Relaxed crystal structures

Ba2Hg3Sn (Cm), relaxed in r2SCAN+rVV10:
{"group": "Cm", "cell": {"a": 12.019, "b": 5.109, "c": 8.194, "beta": 132.46}, "sites": [["Ba", "2a", 0, 0, 0], ["Ba", "2a", 0.0683, 0, 0.5809], ["Hg", "2a", 0.3615, 0, 0.5629], ["Hg", "2a", 0.6979, 0, 0.4135], ["Hg", "2a", 0.6958, 0, 0.9896], ["Sn", "2a", 0.3724, 0, 0.1801]]}

BaHgSn2 (Cmcm), relaxed in r2SCAN+rVV10:
{"group": "Cmcm", "cell": {"a": 7.258, "b": 13.492, "c": 5.037}, "sites": [["Ba", "4c", 0, 0.1699, 0.25], ["Hg", "4c", 0, 0.6604, 0.25], ["Sn", "8g", 0.2073, 0.4347, 0.25]]}

BaHgSn2 (Cmcm), relaxed in r2SCAN+rVV10:
{"group": "Cmcm", "cell": {"a": 4.987, "b": 20.039, "c": 4.995}, "sites": [["Ba", "4c", 0, 0.1049, 0.25], ["Hg", "4c", 0, 0.3279, 0.25], ["Sn", "4c", 0, 0.4661, 0.25], ["Sn", "4c", 0, 0.75, 0.25]]}

La2Hg3Sn3 (Pmmm), relaxed in r2SCAN+rVV10:
{"group": "Pmmm", "cell": {"a": 4.693, "b": 4.828, "c": 9.297}, "sites": [["La", "2q", 0, 0, 0.252], ["Hg", "1e", 0, 0.5, 0], ["Hg", "2t", 0.5, 0.5, 0.2472], ["Sn", "1b", 0.5, 0, 0], ["Sn", "1d", 0.5, 0, 0.5], ["Sn", "1g", 0, 0.5, 0.5]]}
